Relaxed structures from a DFT study of As on C's site next to interstitial H in C (Fd-3m)

They can include metastable forms, forms that only their symmetry keeps from distorting, and reference structures, such as a clean host or a free molecule. Many lattices were held, and may come from another functional. Learned potentials proposed many of the starting structures, and made any amorphous part.

A supercell with the defect (1 As, 95 C and 1 H atoms), relaxed in r2SCAN:
97
Lattice="-7.1196 3.5598 3.5598 -7.1196 -5.3397 1.7799 0 1.7799 8.8994" pbc="T T T"
C -4.003 -2.224 1.329
C -2.227 -0.439 1.335
C -6.679 -4.892 2.228
C -4.896 -3.119 2.21
C -3.116 -1.338 2.213
C -1.344 0.442 2.225
C -4.89 0.456 2.215
C -7.573 -4.004 3.111
C -5.811 -2.22 3.086
C -7.549 -0.437 3.124
C -4.009 -0.424 3.091
C -5.777 1.339 3.115
C -2.223 1.334 3.111
C -4.998 -1.236 3.903
C -10.238 -3.123 3.998
C -6.693 -3.119 4.004
C -8.452 -1.335 3.999
C -6.676 0.466 4.008
C -3.113 0.456 4.007
C -8.456 2.237 4.013
C -4.894 2.225 4.003
C -11.119 -2.242 4.877
C -7.567 -2.225 4.892
C -9.333 -0.451 4.878
C -5.8 -0.418 4.889
C -2.18 -0.386 4.912
C -7.55 1.344 4.878
C -4 1.341 4.894
C -5.784 3.113 4.893
C -10.234 -1.373 5.745
C -8.42 0.444 5.748
C -8.455 -3.122 5.782
C -6.679 -1.337 5.782
C -4.89 0.46 5.79
C -1.305 0.479 5.791
C -6.677 2.223 5.783
C -3.113 2.224 5.784
C -2.979 -1.129 5.926
C -11.11 -0.494 6.608
C -9.304 1.312 6.612
C -7.557 -3.997 6.684
C -9.336 -2.241 6.662
C -5.837 -2.237 6.721
C -7.549 -0.45 6.662
C -3.984 -0.378 6.723
C -5.783 1.337 6.674
C -2.217 1.351 6.687
C -7.58 3.097 6.675
C -10.104 0.301 7.357
C -8.422 -1.372 7.548
C -6.695 -3.114 7.604
C -12.018 -1.347 7.562
C -4.893 -1.332 7.576
C -6.67 0.441 7.559
C -3.116 0.486 7.606
C -8.455 2.213 7.563
C -4.901 2.223 7.569
C -6.711 3.969 7.565
C -9.301 -0.494 8.408
C -7.555 1.331 8.45
C -11.127 -2.236 8.452
C -7.563 -2.239 8.469
C -12.966 -0.492 8.467
C -5.783 -0.444 8.456
As -11.06 1.27 8.518
C -0.445 1.34 8.461
C -4.004 1.353 8.474
C -5.794 3.101 8.46
C -10.246 -1.364 9.337
C -6.678 -1.337 9.345
H -10.229 0.443 9.348
C -8.434 0.449 9.331
C -4.898 0.448 9.346
C -6.676 2.221 9.346
C -8.46 -3.108 9.358
C -3.124 2.233 9.355
C -12.218 0.305 9.482
C -9.352 -2.227 10.237
C -5.786 -2.226 10.232
C -7.568 -0.442 10.223
C -5.785 1.334 10.232
C -7.546 3.126 10.244
C -4.008 3.109 10.24
C -11.166 -0.49 10.278
C -9.296 1.379 10.281
C -8.466 -1.33 11.118
C -6.692 0.443 11.107
C -6.671 4.012 11.136
C -12.033 -1.367 11.156
C -10.243 0.453 11.152
C -8.419 2.246 11.162
C -12.906 -0.449 12.03
C -9.345 -0.443 12.014
C -11.122 1.339 12.025
C -9.335 3.131 12.031
C -12.016 0.442 12.907
C -10.231 2.229 12.906

A supercell with the defect (1 As, 95 C and 1 H atoms), relaxed in HSE06:
97
Lattice="-7.1196 3.5598 3.5598 -7.1196 -5.3397 1.7799 0 1.7799 8.8994" pbc="T T T"
C -4.004 -2.224 1.329
C -2.227 -0.439 1.335
C -6.679 -4.892 2.227
C -4.896 -3.119 2.21
C -3.115 -1.338 2.213
C -1.344 0.442 2.225
C -4.891 0.455 2.215
C -7.573 -4.004 3.111
C -5.811 -2.22 3.086
C -7.549 -0.437 3.125
C -4.008 -0.424 3.091
C -5.777 1.339 3.115
C -2.223 1.334 3.11
C -4.998 -1.235 3.903
C -10.238 -3.123 3.997
C -6.692 -3.119 4.003
C -8.451 -1.335 3.999
C -6.676 0.466 4.008
C -3.113 0.456 4.006
C -8.456 2.237 4.013
C -4.893 2.224 4.003
C -11.119 -2.243 4.877
C -7.567 -2.225 4.892
C -9.334 -0.451 4.879
C -5.8 -0.418 4.89
C -2.179 -0.385 4.911
C -7.551 1.344 4.878
C -4 1.34 4.894
C -5.785 3.113 4.893
C -10.233 -1.374 5.745
C -8.42 0.444 5.747
C -8.454 -3.121 5.782
C -6.678 -1.337 5.782
C -4.89 0.459 5.79
C -1.305 0.48 5.791
C -6.677 2.223 5.783
C -3.113 2.224 5.784
C -2.977 -1.129 5.928
C -11.111 -0.495 6.608
C -9.303 1.313 6.611
C -7.557 -3.996 6.683
C -9.336 -2.241 6.662
C -5.837 -2.236 6.722
C -7.55 -0.45 6.662
C -3.985 -0.378 6.724
C -5.784 1.337 6.674
C -2.218 1.351 6.686
C -7.581 3.097 6.674
C -10.102 0.299 7.357
C -8.422 -1.373 7.548
C -6.695 -3.114 7.604
C -12.018 -1.347 7.562
C -4.893 -1.331 7.576
C -6.67 0.441 7.559
C -3.115 0.486 7.606
C -8.456 2.214 7.563
C -4.901 2.223 7.569
C -6.711 3.969 7.565
C -9.301 -0.494 8.408
C -7.555 1.332 8.45
C -11.128 -2.236 8.451
C -7.564 -2.239 8.47
C -12.966 -0.493 8.466
C -5.783 -0.444 8.456
As -11.059 1.269 8.519
C -0.445 1.34 8.461
C -4.004 1.354 8.474
C -5.794 3.102 8.46
C -10.246 -1.362 9.337
C -6.678 -1.337 9.345
H -10.229 0.443 9.348
C -8.435 0.45 9.331
C -4.898 0.448 9.346
C -6.676 2.221 9.346
C -8.46 -3.108 9.358
C -3.123 2.233 9.355
C -12.218 0.304 9.484
C -9.352 -2.227 10.238
C -5.787 -2.226 10.232
C -7.569 -0.442 10.223
C -5.785 1.334 10.232
C -7.547 3.126 10.244
C -4.008 3.109 10.24
C -11.167 -0.491 10.278
C -9.295 1.38 10.282
C -8.466 -1.331 11.118
C -6.692 0.443 11.107
C -6.671 4.012 11.136
C -12.033 -1.367 11.156
C -10.243 0.453 11.15
C -8.419 2.246 11.162
C -12.906 -0.448 12.029
C -9.345 -0.443 12.014
C -11.123 1.339 12.025
C -9.335 3.131 12.031
C -12.016 0.442 12.907
C -10.231 2.229 12.906

A supercell with the defect (1 As, 95 C and 1 H atoms), relaxed in PBEsol:
97
Lattice="-7.1196 3.5598 3.5598 -7.1196 -5.3397 1.7799 0 1.7799 8.8994" pbc="T T T"
C -4.003 -2.224 1.329
C -2.227 -0.439 1.335
C -6.679 -4.892 2.227
C -4.896 -3.119 2.21
C -3.116 -1.338 2.213
C -1.344 0.442 2.225
C -4.891 0.456 2.214
C -7.573 -4.004 3.111
C -5.812 -2.221 3.085
C -7.549 -0.437 3.125
C -4.008 -0.423 3.09
C -5.777 1.34 3.115
C -2.223 1.334 3.11
C -5.003 -1.23 3.898
C -10.238 -3.123 3.997
C -6.692 -3.119 4.003
C -8.451 -1.335 3.999
C -6.676 0.467 4.007
C -3.113 0.456 4.006
C -8.456 2.237 4.013
C -4.894 2.224 4.003
C -11.119 -2.243 4.876
C -7.566 -2.226 4.892
C -9.333 -0.451 4.878
C -5.801 -0.417 4.89
C -2.179 -0.386 4.911
C -7.55 1.345 4.877
C -4 1.34 4.894
C -5.785 3.113 4.892
C -10.233 -1.374 5.745
C -8.419 0.444 5.747
C -8.454 -3.122 5.781
C -6.678 -1.337 5.782
C -4.889 0.459 5.79
C -1.304 0.48 5.791
C -6.677 2.224 5.783
C -3.113 2.224 5.784
C -2.973 -1.126 5.932
C -11.111 -0.496 6.607
C -9.303 1.314 6.612
C -7.556 -3.996 6.683
C -9.336 -2.241 6.661
C -5.836 -2.235 6.722
C -7.549 -0.45 6.662
C -3.985 -0.378 6.725
C -5.784 1.337 6.674
C -2.218 1.351 6.686
C -7.581 3.096 6.674
C -10.099 0.295 7.354
C -8.421 -1.374 7.546
C -6.695 -3.114 7.605
C -12.018 -1.347 7.561
C -4.893 -1.331 7.576
C -6.671 0.441 7.559
C -3.116 0.487 7.607
C -8.456 2.213 7.562
C -4.902 2.223 7.569
C -6.712 3.968 7.565
C -9.302 -0.494 8.409
C -7.556 1.332 8.449
C -11.128 -2.236 8.451
C -7.564 -2.239 8.47
C -12.966 -0.494 8.465
C -5.783 -0.444 8.456
As -11.063 1.273 8.515
C -0.446 1.34 8.461
C -4.005 1.354 8.475
C -5.795 3.101 8.46
C -10.247 -1.363 9.337
C -6.679 -1.337 9.345
C -8.436 0.449 9.331
C -4.898 0.448 9.346
C -6.677 2.221 9.346
C -8.46 -3.108 9.358
H -10.22 0.434 9.357
C -3.124 2.234 9.356
C -12.222 0.3 9.488
C -9.352 -2.227 10.238
C -5.787 -2.226 10.232
C -7.569 -0.442 10.223
C -5.785 1.334 10.232
C -7.546 3.127 10.244
C -4.007 3.109 10.24
C -11.164 -0.49 10.277
C -9.296 1.378 10.281
C -8.466 -1.331 11.118
C -6.694 0.443 11.106
C -6.671 4.012 11.136
C -12.035 -1.368 11.156
C -10.243 0.453 11.151
C -8.419 2.248 11.163
C -12.906 -0.448 12.03
C -9.345 -0.443 12.014
C -11.122 1.339 12.025
C -9.335 3.131 12.031
C -12.016 0.442 12.907
C -10.231 2.229 12.906

A supercell with the defect (1 As, 95 C and 1 H atoms), relaxed in RPBE:
97
Lattice="-7.1196 3.5598 3.5598 -7.1196 -5.3397 1.7799 0 1.7799 8.8994" pbc="T T T"
C -4.004 -2.224 1.329
C -2.227 -0.439 1.335
C -6.679 -4.892 2.227
C -4.897 -3.119 2.21
C -3.116 -1.337 2.213
C -1.344 0.442 2.225
C -4.891 0.456 2.214
C -7.573 -4.004 3.111
C -5.812 -2.221 3.085
C -7.549 -0.437 3.125
C -4.008 -0.423 3.09
C -5.777 1.34 3.115
C -2.223 1.334 3.11
C -5.002 -1.231 3.898
C -10.237 -3.123 3.997
C -6.692 -3.119 4.003
C -8.451 -1.335 3.999
C -6.676 0.467 4.007
C -3.113 0.456 4.006
C -8.456 2.237 4.013
C -4.893 2.224 4.003
C -11.119 -2.243 4.877
C -7.566 -2.226 4.892
C -9.333 -0.451 4.878
C -5.801 -0.417 4.89
C -2.179 -0.386 4.911
C -7.55 1.345 4.878
C -4 1.34 4.894
C -5.785 3.113 4.893
C -10.233 -1.374 5.745
C -8.42 0.444 5.747
C -8.454 -3.122 5.781
C -6.678 -1.337 5.782
C -4.89 0.459 5.79
C -1.304 0.48 5.791
C -6.677 2.224 5.783
C -3.113 2.224 5.784
C -2.974 -1.126 5.931
C -11.111 -0.496 6.607
C -9.303 1.314 6.612
C -7.556 -3.996 6.683
C -9.336 -2.241 6.661
C -5.837 -2.235 6.722
C -7.549 -0.45 6.662
C -3.986 -0.378 6.725
C -5.784 1.337 6.674
C -2.218 1.351 6.686
C -7.581 3.096 6.674
C -10.099 0.296 7.355
C -8.421 -1.373 7.547
C -6.695 -3.114 7.605
C -12.018 -1.347 7.562
C -4.893 -1.331 7.576
C -6.671 0.441 7.559
C -3.116 0.487 7.607
C -8.456 2.213 7.563
C -4.902 2.223 7.569
C -6.712 3.968 7.565
C -9.302 -0.494 8.41
C -7.556 1.331 8.45
C -11.128 -2.236 8.451
C -7.564 -2.239 8.47
C -12.966 -0.493 8.465
C -5.783 -0.444 8.456
As -11.062 1.272 8.516
C -0.445 1.34 8.461
C -4.005 1.354 8.475
C -5.795 3.101 8.46
C -10.246 -1.363 9.337
C -6.678 -1.337 9.345
C -8.436 0.449 9.331
C -4.898 0.448 9.346
C -6.677 2.221 9.346
C -8.46 -3.108 9.358
H -10.223 0.437 9.354
C -3.124 2.234 9.356
C -12.221 0.3 9.487
C -9.352 -2.227 10.238
C -5.787 -2.226 10.232
C -7.569 -0.442 10.223
C -5.786 1.334 10.232
C -7.547 3.127 10.244
C -4.007 3.109 10.24
C -11.164 -0.49 10.277
C -9.296 1.377 10.281
C -8.466 -1.331 11.118
C -6.694 0.443 11.106
C -6.671 4.012 11.136
C -12.034 -1.368 11.156
C -10.243 0.453 11.151
C -8.419 2.247 11.163
C -12.906 -0.448 12.03
C -9.345 -0.443 12.014
C -11.122 1.339 12.025
C -9.335 3.131 12.031
C -12.016 0.442 12.907
C -10.231 2.229 12.906
